Relaxed structures from a DFT study of these cases:
- an O vacancy with added H near the interface of amorphous HfO2 on amorphous InGaZnO4
- an O vacancy near the interface of amorphous HfO2 on amorphous InGaZnO4

They can include metastable forms and reference structures, such as a clean host or a free molecule. Learned potentials proposed many of the starting structures, and made any amorphous part.

A periodic cell (Ga20HHf40In20O159Zn20, charge +2, net moment 1 μB), relaxed in r2SCAN:
260
Lattice="11 0 0 0 11 0 0 0 26.3517" pbc="T T T"
O 7.877 1.023 0.074
O 6.079 8.399 0.083
In 1.718 9.331 0.225
O 4.36 5.745 0.445
O 5.186 0.103 0.466
Ga 0.865 4.351 0.733
O 3.437 8.291 0.681
In 9.542 2.183 0.903
O 10.369 5.614 0.899
Zn 5.221 2.051 1.006
O 0.205 7.987 1.111
O 7.601 9.803 1.544
Zn 6.97 7.492 1.59
O 7.177 5.424 1.694
In 4.834 9.584 1.82
O 0.761 10.312 1.849
In 1.886 1.061 1.931
In 9.709 9.597 1.853
Zn 7.256 0.622 2.023
O 0.735 2.849 1.992
O 1.837 5.379 1.995
O 3.665 2.168 2.208
O 6.67 2.432 2.319
Ga 8.99 5.525 2.253
In 3.637 6.614 2.254
O 8.778 7.488 2.261
Ga 0.647 6.791 2.462
O 9.246 0.832 2.62
O 9.226 3.672 2.658
O 5.371 7.774 2.78
Zn 2.953 3.788 2.908
O 3.222 10.461 2.857
Zn 6.218 4.207 2.95
O 1.98 7.844 3.125
O 5.884 10.92 3.36
O 4.516 4.881 3.457
O 10.444 5.963 3.633
Ga 1.626 9.63 3.586
Zn 4.234 0.953 3.729
In 0.107 3.873 3.806
Zn 8.183 2.461 3.891
O 10.329 9.307 3.913
O 1.23 0.628 4.1
O 7.673 6.016 4.513
In 9.133 7.629 4.527
In 10.203 0.381 4.607
O 1.997 4.022 4.589
In 5.798 7.228 4.768
Ga 6.855 10.418 4.825
O 3.68 6.832 4.917
O 6.754 3.312 4.988
O 7.307 8.691 4.955
O 8.178 0.72 5.216
O 10.191 2.646 5.192
O 3.737 1.749 5.396
O 2.074 9.442 5.44
In 3.659 4.823 5.558
Ga 7.272 4.838 5.879
In 2.029 0.626 6.107
Zn 5.423 2.184 6.072
Ga 3.007 8.011 6.117
O 5.973 0.107 6.301
O 5.647 5.628 6.305
O 9.925 7.531 6.48
O 10.971 10.747 6.499
O 4.777 8.469 6.689
Zn 0.407 8.801 6.787
Ga 10.634 3.058 6.947
Ga 7.743 0.988 7.089
O 0.085 4.772 7.41
O 8.347 4.892 7.375
O 1.841 7.423 7.392
Ga 4.895 10.143 7.455
O 1.002 1.929 7.614
O 3.3 4.482 7.576
Ga 9.771 6.101 7.582
O 6.467 2.262 7.69
Zn 5.565 6.966 7.734
O 3.159 10.718 7.713
O 9.194 2.172 7.77
O 8.47 10.592 8.042
Zn 1.755 5.599 8.087
In 10.408 0.39 8.449
O 7.211 7.257 8.684
O 0.623 9.534 8.831
In 7.796 3.476 8.92
O 5.769 10.412 9.024
Zn 2.023 2.272 9.178
O 4.511 6.439 9.248
In 7.58 9.184 9.237
Ga 4.206 4.526 9.267
O 10.274 6.656 9.327
Ga 2.404 9.997 9.27
Zn 5.492 1.373 9.441
O 3.942 2.661 9.564
O 6.102 4.478 10.022
O 2.414 5.369 10.103
Ga 10.921 8.318 10.052
O 3.655 8.906 10.054
O 2.15 0.463 10.297
O 7.156 1.959 10.267
O 10.09 0.926 10.415
Ga 3.164 7.119 10.537
O 9.012 3.959 10.596
In 6.333 6.601 10.561
O 9.3 9.026 10.574
Ga 9.646 5.679 10.781
O 1.349 2.746 10.965
O 1.403 7.876 11.067
O 6.529 8.765 11.078
Ga 4.957 9.798 11.139
O 5.054 0.634 11.31
In 8.295 0.649 11.347
Zn 0.642 0.577 11.565
In 3.389 1.829 11.584
Ga 1.724 4.401 11.641
O 8.196 6.421 11.625
Zn 6.777 3.356 11.697
O 0.013 5.192 11.914
O 4.546 6.738 11.861
O 3.505 3.908 12.172
In 9.88 3.208 12.438
In 8.611 8.434 12.511
O 0.284 9.916 12.574
O 7.912 2.154 12.882
Ga 4.477 5.239 12.885
O 4.36 9.436 12.878
Ga 1.067 8.289 12.955
O 8.053 10.481 13
O 10.759 1.52 13.198
O 6.21 4.53 13.172
O 2.631 0.993 13.33
O 2.047 6.67 13.442
O 10.405 7.452 13.365
O 1.165 3.877 13.61
Zn 7.806 5.775 13.707
Zn 5.628 8.361 13.708
O 7.286 7.607 13.848
Zn 10.234 10.681 13.937
O 9.393 4.572 13.994
Hf 0.263 5.705 14.126
Zn 3.266 10.317 14.155
Hf 1.402 2.08 14.473
Hf 7.38 0.939 14.593
O 4.296 5.51 14.725
O 1.897 8.832 14.729
O 5.613 2.227 15.054
Hf 3.054 7.14 15.275
Hf 5.69 4.203 15.368
O 8.907 10.833 15.365
O 0.616 0.277 15.524
O 4.792 8.21 15.471
O 8.382 2.321 15.711
O 7.356 5.202 15.738
O 6.041 10.795 15.71
O 1.693 5.661 15.818
O 2.846 2.579 15.863
O 0.029 2.757 15.926
O 10.236 5.957 15.92
O 3.259 10.743 16.062
Hf 9.266 4.193 16.171
Hf 9.936 1.101 16.549
Hf 4.504 1.208 16.506
Hf 1.336 9.71 16.687
O 7.611 7.818 16.818
Hf 6.031 9.075 16.952
O 10.849 8.218 17.094
O 2.465 7.821 17.156
O 5.398 4.317 17.324
Hf 0.641 6.376 17.431
Hf 1.779 3.299 17.508
O 10.917 4.287 17.683
Hf 6.919 6.06 17.847
O 10.354 10.539 17.794
O 8.374 4.527 17.948
O 5.889 1.455 18.004
O 5.258 7.403 18.018
Hf 9.057 8.661 18.088
O 9.314 1.882 18.318
O 3.496 2.249 18.27
O 7.562 10.038 18.268
O 2.171 10.22 18.381
O 4.942 9.973 18.511
O 2.134 5.106 18.569
O 1.025 1.9 18.662
Hf 3.571 8.441 19.01
Hf 5.295 3.173 19.093
O 8.167 7.088 19.146
Hf 9.829 3.67 19.3
O 10.614 6.152 19.311
H 6.205 5.072 19.442
Hf 6.305 0.198 19.675
Hf 9.861 0.353 19.661
Hf 2.608 0.792 19.674
O 1.689 7.745 19.697
O 9.999 9.035 19.908
O 6.894 2.497 20.164
O 4.603 1.28 20.371
Hf 1.367 5.748 20.361
O 8.682 4.707 20.55
O 3.05 9.882 20.61
O 8.146 0.025 20.675
O 0.644 0.15 20.659
O 0.418 4.014 20.708
O 4.243 7.492 20.674
O 9.787 2.1 20.776
O 4.4 3.962 20.756
Hf 9.243 6.629 20.89
Hf 0.831 9.078 21.024
O 2.334 2.074 21.319
O 5.99 9.928 21.427
Hf 7.457 3.604 21.737
O 0.123 7.058 21.743
Hf 4.521 5.773 21.823
O 7.93 7.831 21.825
Hf 0.446 2.239 21.877
O 2.436 5.881 22.053
O 6.47 5.316 22.172
Hf 4.138 2.333 22.305
Hf 4.184 9.262 22.271
Hf 7.93 9.777 22.32
O 10.071 9.602 22.529
O 2.089 8.679 22.605
O 4.037 0.245 22.832
O 6.137 2.457 22.901
O 8.907 5.637 22.872
O 5.058 7.429 23.145
O 8.665 2.927 23.224
O 4.094 4.278 23.251
O 0.642 0.814 23.458
O 0.387 3.396 23.525
Hf 1.463 6.987 23.488
Hf 7.241 6.754 23.556
O 8.504 0.155 23.968
O 7.283 8.788 24.064
O 3.245 2.114 24.278
Hf 9.681 4.398 24.334
Hf 10.387 10.439 24.353
O 3.936 9.296 24.532
O 6.11 0.314 24.56
Hf 7.307 1.99 24.56
O 0.035 6.032 24.611
O 2.921 6.364 24.702
Hf 4.111 0.266 24.884
O 5.865 5.827 24.862
O 0.576 8.637 24.878
Hf 1.199 2.066 25.019
Hf 3.997 4.353 25.233
O 8.431 6.362 25.285
Hf 4.547 7.428 25.346
O 8.241 3.576 25.619
O 5.554 3.068 25.736
Hf 7.254 10.022 25.751
O 10.767 0.818 25.907
O 10.743 3.361 25.928
Hf 10.107 7.28 25.891
O 9.277 9.278 25.909
O 2.264 3.682 26.041
O 2.37 0.41 26.126
Zn 6.886 4.859 26.222

A periodic cell (Ga20HHf40In20O159Zn20, charge +1), relaxed in r2SCAN:
260
Lattice="11 0 0 0 11 0 0 0 26.3517" pbc="T T T"
O 7.889 1.065 0.033
O 6.061 8.413 0.066
In 1.706 9.35 0.233
O 4.346 5.757 0.444
O 5.173 0.109 0.465
Ga 0.846 4.356 0.729
O 3.425 8.306 0.683
In 9.541 2.17 0.912
O 10.362 5.627 0.899
Zn 5.231 2.048 1.014
O 0.194 8 1.109
O 7.614 9.8 1.513
Zn 6.977 7.537 1.588
O 7.173 5.453 1.68
In 4.831 9.601 1.833
O 0.735 10.328 1.846
In 1.879 1.068 1.939
In 9.685 9.6 1.869
O 0.723 2.855 1.987
O 1.829 5.386 1.986
Zn 7.265 0.618 2.059
O 3.656 2.175 2.212
O 6.639 2.446 2.343
Ga 8.977 5.537 2.257
In 3.622 6.633 2.251
O 8.785 7.49 2.297
Ga 0.63 6.792 2.456
O 9.257 0.854 2.639
O 9.214 3.683 2.657
O 5.362 7.78 2.776
O 3.191 10.465 2.849
Zn 2.947 3.8 2.901
Zn 6.189 4.23 2.897
O 1.96 7.848 3.126
O 5.843 10.89 3.393
O 4.505 4.904 3.454
O 10.449 5.958 3.644
Ga 1.593 9.634 3.588
Zn 4.221 0.954 3.735
In 0.097 3.874 3.805
Zn 8.132 2.473 3.862
O 10.342 9.32 3.928
O 1.22 0.642 4.106
O 7.672 6.015 4.519
In 9.133 7.632 4.526
In 10.19 0.407 4.609
O 1.993 4.03 4.586
In 5.797 7.224 4.756
Ga 6.837 10.414 4.839
O 3.675 6.846 4.923
O 6.75 3.304 5.021
O 7.304 8.688 4.974
O 8.165 0.719 5.223
O 10.197 2.656 5.205
O 3.729 1.752 5.406
O 2.059 9.45 5.443
In 3.654 4.832 5.553
Ga 7.265 4.838 5.881
In 2.019 0.637 6.108
Zn 5.417 2.19 6.079
Ga 3.002 8.025 6.12
O 5.97 0.115 6.322
O 5.641 5.637 6.306
O 9.922 7.54 6.482
O 10.962 10.762 6.505
O 4.766 8.484 6.697
Zn 0.4 8.817 6.781
Ga 10.632 3.07 6.954
Ga 7.732 1 7.09
O 0.079 4.785 7.422
O 8.338 4.909 7.384
O 1.835 7.438 7.399
Ga 4.884 10.155 7.466
O 0.997 1.94 7.624
O 3.292 4.494 7.574
Ga 9.764 6.113 7.585
O 6.46 2.272 7.702
Zn 5.558 6.98 7.729
O 3.147 10.727 7.718
O 9.189 2.184 7.774
Zn 1.752 5.614 8.085
O 8.46 10.61 8.058
In 10.399 0.405 8.452
O 7.199 7.275 8.688
O 0.612 9.548 8.838
In 7.79 3.485 8.921
O 5.756 10.419 9.035
Zn 2.02 2.281 9.184
O 4.502 6.449 9.242
In 7.563 9.201 9.247
Ga 4.2 4.537 9.264
O 10.264 6.673 9.33
Ga 2.395 10.005 9.274
Zn 5.487 1.381 9.451
O 3.934 2.677 9.57
O 6.094 4.49 10.024
O 2.407 5.378 10.107
Ga 10.909 8.334 10.058
O 3.647 8.915 10.052
O 2.15 0.473 10.302
O 7.155 1.976 10.274
O 10.086 0.935 10.421
Ga 3.157 7.13 10.537
O 9.018 3.969 10.591
In 6.323 6.611 10.559
O 9.287 9.038 10.585
Ga 9.639 5.691 10.781
O 1.338 2.753 10.972
O 1.393 7.886 11.068
O 6.514 8.777 11.091
Ga 4.935 9.815 11.162
O 5.055 0.648 11.329
In 8.288 0.661 11.347
Zn 0.641 0.595 11.569
In 3.392 1.836 11.589
Ga 1.715 4.41 11.643
O 8.185 6.426 11.621
Zn 6.764 3.362 11.7
O 0.007 5.207 11.915
O 4.539 6.733 11.855
O 3.491 3.912 12.185
In 9.871 3.221 12.438
In 8.585 8.438 12.514
O 0.29 9.934 12.577
O 7.905 2.166 12.887
Ga 4.467 5.245 12.888
O 4.303 9.401 12.869
Ga 1.062 8.302 12.955
O 8.057 10.497 13.003
O 10.747 1.533 13.203
O 6.2 4.536 13.177
O 2.621 1.004 13.333
O 2.039 6.682 13.444
O 10.398 7.467 13.364
O 1.151 3.889 13.613
Zn 7.792 5.793 13.712
Zn 5.602 8.348 13.69
O 7.277 7.623 13.864
Zn 10.218 10.69 13.928
O 9.382 4.588 13.994
Hf 0.254 5.72 14.126
Zn 3.263 10.323 14.153
Hf 1.394 2.091 14.473
Hf 7.372 0.949 14.594
O 4.288 5.523 14.727
O 1.877 8.839 14.741
O 5.604 2.239 15.055
Hf 3.046 7.157 15.28
Hf 5.68 4.215 15.371
O 8.899 10.844 15.367
O 0.608 0.29 15.523
O 4.772 8.223 15.48
O 8.374 2.332 15.711
O 7.346 5.21 15.741
O 6.032 10.808 15.709
O 1.684 5.672 15.82
O 2.839 2.593 15.862
O 0.02 2.77 15.926
O 10.227 5.969 15.921
O 3.249 10.757 16.057
Hf 9.258 4.205 16.171
Hf 9.93 1.112 16.546
Hf 4.498 1.216 16.505
Hf 1.324 9.722 16.689
O 7.603 7.823 16.821
Hf 6.017 9.073 16.941
O 10.839 8.228 17.094
O 2.454 7.829 17.163
O 5.388 4.327 17.327
Hf 0.634 6.388 17.433
Hf 1.772 3.312 17.508
O 10.91 4.299 17.683
O 10.354 10.549 17.788
O 8.367 4.534 17.949
Hf 6.908 6.07 17.852
O 5.883 1.465 18.001
O 5.256 7.408 18.027
Hf 9.046 8.668 18.089
O 9.307 1.89 18.315
O 3.49 2.26 18.269
O 7.559 10.049 18.265
O 2.168 10.233 18.378
O 4.937 9.98 18.502
O 2.128 5.117 18.57
O 1.019 1.911 18.657
Hf 3.566 8.45 19.014
Hf 5.289 3.182 19.097
O 8.159 7.096 19.15
Hf 9.823 3.678 19.301
O 10.606 6.164 19.311
H 6.203 5.074 19.444
Hf 6.301 0.205 19.67
Hf 9.858 0.361 19.656
Hf 2.604 0.802 19.674
O 1.68 7.758 19.698
O 9.992 9.05 19.902
O 6.892 2.509 20.159
O 4.599 1.292 20.366
Hf 1.359 5.762 20.363
O 8.677 4.713 20.55
O 3.052 9.896 20.606
O 8.142 0.038 20.668
O 0.642 0.158 20.652
O 0.411 4.027 20.707
O 4.232 7.496 20.673
O 9.791 2.106 20.767
O 4.397 3.974 20.759
Hf 9.234 6.635 20.895
Hf 0.817 9.089 21.029
O 2.329 2.086 21.315
O 5.986 9.938 21.419
Hf 7.443 3.618 21.738
O 0.115 7.064 21.741
Hf 4.513 5.785 21.833
O 7.926 7.843 21.823
Hf 0.442 2.249 21.878
O 2.426 5.889 22.054
O 6.463 5.335 22.171
Hf 4.134 2.344 22.311
Hf 4.177 9.278 22.275
Hf 7.924 9.792 22.318
O 10.079 9.603 22.517
O 2.085 8.689 22.597
O 4.038 0.258 22.83
O 6.129 2.47 22.892
O 8.896 5.651 22.869
O 5.049 7.447 23.142
O 8.67 2.933 23.202
O 4.085 4.288 23.255
O 0.642 0.824 23.449
O 0.387 3.406 23.524
Hf 1.458 7.001 23.494
Hf 7.231 6.779 23.56
O 8.51 0.169 23.934
O 7.272 8.811 24.055
O 3.238 2.12 24.276
Hf 9.674 4.409 24.322
Hf 10.38 10.446 24.345
O 3.923 9.312 24.527
O 6.109 0.331 24.563
Hf 7.318 2 24.561
O 0.028 6.04 24.605
O 2.911 6.377 24.699
Hf 4.112 0.278 24.891
O 5.851 5.845 24.857
O 0.583 8.643 24.872
Hf 1.193 2.069 25.018
Hf 3.99 4.364 25.24
O 8.422 6.404 25.279
Hf 4.539 7.448 25.351
O 8.215 3.626 25.575
O 5.536 3.08 25.743
Hf 7.258 10.04 25.769
O 10.772 0.815 25.895
O 10.72 3.36 25.927
Hf 10.106 7.298 25.883
O 9.28 9.287 25.873
O 2.246 3.695 26.032
O 2.367 0.423 26.128
Zn 6.875 4.889 26.218

A periodic cell (Ga20HHf40In20O159Zn20, charge +1), relaxed in r2SCAN:
260
Lattice="11 0 0 0 11 0 0 0 26.3517" pbc="T T T"
O 7.891 1.045 0.018
O 6.093 8.406 0.05
In 1.73 9.36 0.242
O 4.394 5.744 0.431
O 5.178 0.115 0.47
Ga 0.878 4.386 0.713
O 3.449 8.311 0.689
In 9.503 2.234 0.872
O 10.387 5.658 0.924
Zn 5.244 2.064 0.992
O 0.2 8.025 1.105
O 7.622 9.801 1.521
Zn 6.991 7.547 1.591
O 7.194 5.466 1.669
In 4.84 9.611 1.843
O 0.744 10.349 1.842
In 1.887 1.088 1.936
In 9.698 9.624 1.863
Zn 7.275 0.626 2.05
O 0.772 2.896 1.988
O 1.856 5.414 1.971
O 3.678 2.186 2.204
In 3.642 6.637 2.227
O 6.662 2.465 2.309
Ga 8.992 5.552 2.267
O 8.798 7.501 2.302
Ga 0.637 6.805 2.447
O 9.261 0.891 2.627
O 9.231 3.7 2.653
O 5.375 7.787 2.775
O 3.199 10.479 2.848
Zn 2.95 3.813 2.882
Zn 6.189 4.242 2.851
O 1.97 7.863 3.117
O 4.519 4.91 3.445
O 5.855 10.908 3.392
Ga 1.602 9.645 3.584
Zn 4.228 0.971 3.729
O 10.468 5.972 3.654
Zn 8.143 2.48 3.841
In 0.108 3.883 3.802
O 10.345 9.335 3.924
O 1.229 0.648 4.108
O 7.684 6.01 4.519
In 9.141 7.641 4.524
In 10.196 0.418 4.601
O 2.008 4.032 4.578
In 5.804 7.21 4.752
Ga 6.843 10.409 4.835
O 3.683 6.839 4.922
O 6.769 3.281 5.024
O 7.303 8.682 4.973
O 8.173 0.704 5.227
O 10.204 2.659 5.199
O 3.737 1.749 5.412
O 2.066 9.448 5.442
In 3.665 4.823 5.548
Ga 7.274 4.823 5.873
In 2.027 0.631 6.108
Zn 5.43 2.18 6.076
Ga 3.005 8.018 6.114
O 5.976 0.099 6.326
O 5.648 5.62 6.303
O 9.92 7.537 6.485
O 10.965 10.756 6.501
O 4.768 8.467 6.707
Zn 0.404 8.811 6.773
Ga 10.632 3.062 6.951
Ga 7.737 0.986 7.088
O 0.082 4.777 7.418
O 8.338 4.893 7.386
O 1.837 7.43 7.392
Ga 4.887 10.14 7.467
O 0.999 1.933 7.622
O 3.3 4.492 7.577
Ga 9.763 6.101 7.577
O 6.461 2.252 7.711
Zn 5.55 6.956 7.732
O 3.15 10.714 7.721
O 9.192 2.171 7.772
Zn 1.756 5.605 8.074
O 8.456 10.599 8.071
In 10.401 0.391 8.444
O 7.193 7.248 8.694
O 0.61 9.53 8.837
In 7.787 3.466 8.926
O 5.75 10.394 9.047
Zn 2.01 2.264 9.189
In 7.562 9.175 9.242
Ga 4.19 4.518 9.276
O 4.509 6.428 9.262
O 10.259 6.656 9.325
Ga 2.395 9.98 9.269
Zn 5.489 1.362 9.453
O 3.93 2.656 9.572
O 6.089 4.459 10.058
O 2.413 5.354 10.119
Ga 10.904 8.313 10.05
O 3.641 8.885 10.057
O 2.148 0.449 10.299
O 7.155 1.956 10.281
O 10.092 0.913 10.417
O 9.032 3.941 10.579
In 6.317 6.584 10.567
Ga 3.159 7.102 10.562
O 9.282 9.013 10.586
Ga 9.638 5.667 10.771
O 1.336 2.735 10.977
O 1.385 7.856 11.064
O 6.515 8.751 11.094
Ga 4.937 9.793 11.149
O 5.055 0.626 11.338
In 8.293 0.636 11.336
Zn 0.638 0.548 11.564
In 3.387 1.813 11.581
O 8.179 6.386 11.62
Zn 6.739 3.334 11.722
Ga 1.714 4.392 11.655
O -0.001 5.187 11.913
O 4.542 6.683 11.89
O 3.484 3.878 12.21
In 9.876 3.2 12.425
In 8.559 8.404 12.507
O 0.295 9.901 12.585
O 4.29 9.356 12.847
O 7.889 2.137 12.887
Ga 4.466 5.194 12.936
Ga 1.044 8.254 12.945
O 8.078 10.473 12.997
O 10.72 1.494 13.193
O 2.606 0.962 13.313
O 6.188 4.483 13.251
O 2.026 6.633 13.429
O 10.376 7.438 13.367
O 1.12 3.85 13.605
Zn 7.781 5.748 13.701
Zn 5.57 8.289 13.679
O 7.253 7.578 13.853
Zn 10.184 10.649 13.915
O 9.367 4.543 14
Hf 0.222 5.689 14.126
Zn 3.213 10.262 14.099
Hf 1.371 2.044 14.442
Hf 7.359 0.944 14.579
O 1.856 8.785 14.731
O 4.264 5.456 14.79
O 5.589 2.244 15.093
Hf 3.017 7.115 15.289
O 8.865 10.833 15.367
O 0.585 0.252 15.512
Hf 5.663 4.201 15.478
O 4.772 8.156 15.489
O 5.989 10.767 15.631
O 8.347 2.317 15.718
O 7.337 5.218 15.75
O 2.818 2.54 15.833
O 1.627 5.648 15.785
O 0.023 2.736 15.92
O 10.176 5.94 15.926
O 3.214 10.676 16.01
Hf 9.232 4.171 16.199
Hf 4.444 1.137 16.445
Hf 9.914 1.095 16.537
Hf 1.322 9.674 16.673
O 7.653 7.838 16.759
Hf 6.016 9.087 16.905
O 10.843 8.197 17.095
O 2.461 7.785 17.163
Hf 0.59 6.313 17.439
Hf 1.688 3.245 17.468
O 5.51 4.386 17.508
O 10.829 4.245 17.672
Hf 7.021 6.195 17.749
O 10.343 10.538 17.771
O 5.876 1.375 17.902
O 8.339 4.561 17.98
O 5.348 7.383 18.056
Hf 9.1 8.7 18.108
O 3.467 2.187 18.209
O 7.534 10.018 18.217
O 9.338 1.907 18.309
O 2.04 5.02 18.433
O 4.924 9.961 18.439
O 2.162 10.202 18.364
O 0.995 1.838 18.661
Hf 5.247 2.952 19.027
Hf 3.603 8.439 19.038
O 8.205 7.111 19.129
O 10.634 6.121 19.333
Hf 9.797 3.71 19.361
Hf 9.973 0.402 19.645
Hf 6.389 0.161 19.656
Hf 2.605 0.753 19.669
O 1.752 7.727 19.727
O 10.084 9.076 19.873
O 6.955 2.351 20.016
H 3.473 5.548 20.127
O 4.604 1.248 20.306
Hf 1.506 5.747 20.372
O 8.583 4.705 20.593
O 3.054 9.903 20.597
O 8.245 10.993 20.596
O 0.721 0.183 20.699
O 0.427 4.056 20.711
O 9.848 2.11 20.783
O 5.046 3.896 20.837
O 4.371 7.708 20.759
Hf 9.289 6.621 20.938
Hf 0.868 9.079 21.049
O 2.404 2.199 21.234
O 6.046 10.02 21.412
Hf 7.166 3.616 21.629
O 0.172 7.099 21.74
Hf 4.472 5.81 21.775
O 7.971 7.898 21.767
Hf 0.509 2.277 21.857
O 6.494 5.484 22.116
O 2.422 5.91 22.165
Hf 4.154 2.282 22.331
Hf 4.217 9.266 22.275
Hf 7.984 9.828 22.299
O 10.132 9.628 22.513
O 2.136 8.709 22.616
O 4.036 0.265 22.831
O 6.119 2.342 22.871
O 8.995 5.814 22.885
O 8.49 3.137 23.163
O 4.104 4.271 23.189
O 5.047 7.475 23.171
O 0.698 0.848 23.447
O 0.332 3.405 23.508
Hf 7.254 6.819 23.529
Hf 1.464 7.037 23.54
O 8.56 0.246 23.885
O 7.328 8.842 24.03
O 3.256 2.134 24.271
Hf 9.65 4.438 24.299
Hf 10.409 10.486 24.34
O 6.128 0.311 24.562
Hf 7.321 2.01 24.55
O 0.045 6.055 24.638
O 3.939 9.326 24.556
O 2.924 6.382 24.733
O 5.877 5.832 24.821
Hf 4.128 0.28 24.906
O 0.597 8.675 24.885
Hf 1.2 2.101 25.021
Hf 4.021 4.371 25.194
O 8.43 6.362 25.292
Hf 4.564 7.444 25.343
O 8.271 3.578 25.64
O 5.561 3.06 25.69
Hf 7.269 10.041 25.77
O 10.772 0.863 25.884
O 10.752 3.411 25.917
Hf 10.104 7.31 25.89
O 9.291 9.31 25.861
O 2.281 3.717 26.014
O 2.374 0.446 26.131
Zn 6.935 4.926 26.189
